Relaxed crystal structures

CuMg2AlSe4 (I-42m), relaxed in r2SCAN:
{"group": "I-42m", "cell": {"a": 5.767, "c": 11.493}, "sites": [["Cu", "2a", 0, 0, 0], ["Mg", "4d", 0, 0.5, 0.25], ["Al", "2b", 0, 0, 0.5], ["Se", "8i", 0.2457, 0.2457, 0.3844]]}

CuMg2AlSe4 (Pmn21), relaxed in r2SCAN:
{"group": "Pmn2_1", "cell": {"a": 8.141, "b": 7.047, "c": 6.677}, "sites": [["Mg", "4b", 0.2513, 0.3262, 0], ["Cu", "2a", 0, 0.8392, -0.0005], ["Al", "2a", 0, 0.1691, 0.498], ["Se", "4b", 0.2473, 0.3237, 0.3865], ["Se", "2a", 0, 0.8542, 0.3641], ["Se", "2a", 0, 0.1584, 0.8568]]}
